Relaxed structures: GaP0.8125Sb0.1875/In0.1875Al0.6875Ga0.125As0.75P0.25 on GaAs(001)

Each layer is strained to the substrate's lattice, and an alloy is one quasirandom cell.

Bulk In0.1875Al0.6875Ga0.125As0.75P0.25, strained in its (001) plane (11 Al, 12 As, 2 Ga, 3 In and 4 P atoms), relaxed in r2SCAN+rVV10:
32
Lattice="7.9917 0 0 0 7.9917 0 0 0 11.445" pbc="T T T"
Ga 0.01 4.006 0.708
Al 3.988 4.046 0.678
Al 3.994 7.938 0.69
In 0.001 7.991 0.733
As 2.021 4.02 2.133
As 5.972 4.021 2.129
As 2.117 7.968 2.221
As 5.873 7.968 2.219
Al 2.051 2.016 3.541
Al 5.933 2.011 3.548
Al 2.034 5.977 3.624
Al 5.953 5.984 3.63
As 0.001 1.988 4.842
P 0.002 6.003 4.844
As 3.985 2.002 5.048
P 3.987 5.993 5.034
In 0 4.04 6.418
Al 3.993 4.047 6.401
Al 3.956 7.943 6.448
In 0.042 7.946 6.453
As 2.111 4.008 7.921
As 5.878 4.016 7.921
P 2.103 7.968 7.942
As 5.895 7.974 7.941
Al 2.05 1.962 9.272
Al 5.948 2.011 9.307
Ga 2.085 6.017 9.322
Al 5.914 5.983 9.355
As 0.011 2.083 10.632
As 0.01 5.916 10.637
As 3.989 1.989 10.769
P 3.993 5.999 10.759

A superlattice of the two layers (17 Al, 18 As, 27 Ga, 4 In, 26 P and 4 Sb atoms), relaxed in r2SCAN:
96
Lattice="7.9917 0 0 0 7.9917 0 0 0 33.604" pbc="T T T"
Ga 0 3.997 0.664
Ga 3.997 4.041 0.739
Ga 3.998 7.945 0.697
Ga 7.99 7.988 0.652
P 1.979 0.01 1.998
P 6.014 0.01 2.001
P 1.973 3.984 2.017
P 6.02 3.984 2.018
Ga 1.877 5.996 3.283
Ga 6.115 5.996 3.284
Ga 1.999 1.995 3.375
Ga 5.993 1.995 3.376
P 0 1.995 4.685
P 0 5.996 4.696
P 3.996 1.996 4.752
Sb 3.996 5.994 4.755
Ga 0 0.009 6.013
Ga 0 3.986 6.014
Ga 3.996 0.128 6.213
Ga 3.996 3.867 6.213
P 1.922 0.025 7.43
P 6.069 0.025 7.43
P 1.924 3.97 7.434
P 6.067 3.97 7.434
Ga 1.861 5.997 8.742
Ga 6.13 5.997 8.742
Ga 1.835 1.995 8.769
Ga 6.156 1.994 8.769
P 0 1.995 10.222
Sb 3.995 1.986 10.217
P 0 5.997 10.214
Sb 3.995 6.005 10.222
Ga 0 0.023 11.57
Ga 0 3.973 11.557
Ga 3.995 3.993 11.808
Ga 3.995 0.003 11.852
P 1.915 0.02 13.034
P 6.075 0.02 13.031
P 1.935 3.976 12.991
P 6.055 3.976 12.989
Ga 1.848 5.973 14.283
Ga 6.142 5.974 14.279
Ga 1.955 2.02 14.39
Ga 6.034 2.019 14.387
P 3.996 2.005 15.72
P 7.988 2.09 15.747
P 7.989 5.898 15.725
Sb 3.997 5.994 15.722
Al 3.994 0.146 17.195
Al 3.999 3.857 17.203
Ga 7.987 3.996 17.154
In 7.989 7.985 17.168
As 2 3.989 18.611
As 5.988 3.987 18.63
As 2.096 0.011 18.697
As 5.89 0.011 18.7
Al 2.015 2.018 20.06
Al 5.966 2.007 20.076
Al 2.043 5.979 20.076
Al 5.942 5.988 20.09
P 0.003 6.004 21.307
As 0.002 1.989 21.397
As 3.981 2.002 21.534
P 3.985 5.995 21.509
Al 3.991 4.05 22.888
In 7.991 4.065 22.929
Al 3.954 7.943 22.936
In 0.041 7.923 22.962
As 2.119 4.015 24.424
As 5.867 4.023 24.424
P 2.111 7.964 24.442
As 5.885 7.969 24.442
Al 2.058 1.961 25.774
Al 5.941 2.011 25.81
Ga 2.096 6.02 25.832
Al 5.905 5.985 25.866
As 0.013 2.079 27.126
As 0.011 5.921 27.132
As 3.988 1.986 27.293
P 3.993 6.002 27.284
Ga 0.016 4.008 28.642
Al 3.986 4.05 28.65
Al 3.995 7.934 28.675
In 0.002 7.99 28.682
As 2.004 4.027 30.094
As 5.993 4.029 30.073
As 2.102 7.958 30.197
As 5.891 7.958 30.194
Al 2.033 2.019 31.496
Al 5.961 2.025 31.487
Al 2.005 5.97 31.614
Al 5.988 5.967 31.607
As 7.99 2.003 32.842
As 3.999 2.023 32.945
P 7.991 5.986 32.932
P 3.998 5.967 32.951
